Relaxed structures from a DFT study of these cases:
- solid Ti(C14H16Ge) (C14H16Ge has SMILES [CH3][Ge]([CH3])([C]1=CC=CC=C[CH-]1)[c-]1cccc1); molecular crystal, 4 formula units per primitive cell
- gaseous Ti(C14H16Ge) (C14H16Ge has SMILES [CH3][Ge]([CH3])([C]1=CC=CC=C[CH-]1)[c-]1cccc1); 4 formula units per primitive cell

They can include metastable forms, forms that only their symmetry keeps from distorting, and reference structures, such as a clean host or a free molecule. Many lattices were held, and may come from another functional.

The crystal (Ti(C14H16Ge)), relaxed in rev-vdW-DF2 with the lattice free:
{"group": "Pnma", "cell": {"a": 7.442, "b": 11.892, "c": 13.925}, "sites": [["C", "4c", 0.0644, 0.75, 0.5901], ["C", "4c", 0.1312, 0.25, 0.9667], ["C", "8d", 0.0307, 0.1533, 0.4456], ["C", "8d", 0.0855, 0.1137, 0.1705], ["C", "8d", 0.1462, 0.6901, 0.2735], ["C", "8d", 0.174, 0.1421, 0.9262], ["C", "8d", 0.1798, 0.1901, 0.5018], ["C", "8d", 0.2265, 0.6158, 0.3411], ["Ge", "4c", 0.1717, 0.25, 0.1074], ["H", "8d", 0.0083, 0.566, 0.5661], ["H", "8d", 0.0566, 0.6, 0.8478], ["H", "8d", 0.0583, 0.6507, 0.2204], ["H", "8d", 0.0962, 0.1254, 0.2487], ["H", "8d", 0.1473, 0.069, 0.972], ["H", "8d", 0.1638, 0.0392, 0.1494], ["H", "8d", 0.1968, 0.5268, 0.3306], ["H", "8d", 0.2229, 0.6374, 0.0392], ["Ti", "4c", 0.0866, 0.75, 0.4243]]}

A free molecule (14 C, 1 Ge, 16 H and 1 Ti atoms), relaxed in rev-vdW-DF2:
32
pbc="F F F"
H 0.123 3.604 -1.809
H 0.864 2.16 -2.556
H 1.873 3.288 -1.614
H 0.019 3.698 1.611
H 0.712 2.3 2.48
H 1.778 3.375 1.54
H -2.28 -3.187 -1.17
H -2.351 -3.121 1.205
H -1.741 -1.441 -2.668
H -1.901 -1.294 2.634
H 1.843 -2.976 -1.214
H 1.761 -2.901 1.486
H -1.016 0.724 -2.204
H -1.146 0.843 2.095
H 1.673 -0.444 -2.125
H 1.541 -0.323 2.244
C 0.881 2.819 -1.677
C 0.783 2.909 1.569
C -2.14 -2.204 -0.717
C -2.183 -2.164 0.707
C -1.805 -1.153 -1.617
C -1.901 -1.065 1.566
C 1.769 -2.079 -0.602
C 1.726 -2.039 0.822
C -1.386 0.184 -1.329
C -1.464 0.255 1.23
C 1.695 -0.739 -1.077
C 1.626 -0.675 1.217
C -1.19 0.828 -0.059
C 1.602 0.156 0.044
Ge 0.532 1.816 -0.034
Ti -0.293 -1.154 0.023
